Relaxed point defects in Zr8N5 (P-4m2)

Each is one defect in a periodic cell, named by the atoms that it adds and removes. Nearby atoms may have rearranged, and its site needn't be the most stable one. Unless it was free, the lattice is the bulk crystal's, which may come from another functional.

Y in place of one Zr atom (N25YZr39), relaxed in r2SCAN:
65
Lattice="4.564 -9.1279 0 9.1279 4.564 0 -4.564 -9.1279 9.3422" pbc="T T T"
N 2.281 -2.269 0.013
N 4.572 -0.001 0.001
N 9.128 0.002 0.005
Zr 9.156 -6.851 0.111
Zr 4.537 -6.842 0.11
Zr 4.567 -2.283 0.125
Zr 9.125 -2.287 0.124
Zr 9.126 2.29 0.127
Zr 4.517 -9.121 2.259
N 9.189 -6.852 2.301
N 4.503 -6.841 2.3
Zr 4.505 -4.561 2.26
Zr 9.173 -4.572 2.256
N 0.018 -2.274 2.308
N 4.565 -2.283 2.306
N 9.111 -2.292 2.306
Zr 4.625 -0.004 2.261
Zr 9.126 -0.001 2.262
Zr 11.441 -6.852 2.395
Zr 2.25 -6.838 2.393
Y 6.846 -6.845 2.38
Zr 6.847 -2.345 2.389
Zr 2.282 -2.218 2.392
Zr 4.571 -11.397 4.541
Zr -0.004 -6.859 4.54
Zr 4.563 -2.28 4.539
Zr 4.541 -6.839 4.552
Zr 9.149 -6.849 4.554
N 2.296 -11.413 4.673
N 6.846 -11.392 4.672
N 2.267 -6.842 4.673
N 6.844 -6.847 4.729
N 6.845 -2.3 4.66
Zr 2.297 -13.703 4.796
Zr 2.285 -9.128 4.808
Zr 6.845 -9.108 4.831
Zr 2.27 -4.552 4.798
Zr 6.845 -4.583 4.826
Zr 2.296 -11.413 6.949
Zr -2.281 -6.848 6.94
Zr 2.277 -6.847 6.949
N 2.283 -13.695 7.025
Zr 6.841 -11.406 6.952
N -2.281 -9.127 7.038
N 2.285 -9.131 7.04
N 6.843 -9.125 7.048
Zr 6.841 -6.844 6.981
N 2.279 -4.563 7.031
Zr -0.002 -13.692 7.082
Zr 4.567 -13.697 7.074
Zr 0.01 -9.137 7.086
Zr 4.56 -9.124 7.091
Zr 4.555 -4.56 7.078
Zr 2.283 -13.699 9.192
Zr 6.846 -13.692 9.21
Zr -2.282 -9.119 9.199
Zr 2.29 -9.136 9.223
Zr 6.839 -9.122 9.224
N 2.282 -15.974 9.292
N -0.005 -13.691 9.341
N 4.567 -13.698 9.334
N 9.124 -13.683 9.337
N 2.284 -11.425 9.339
N 6.834 -11.409 9.338
N 2.291 -6.849 9.337
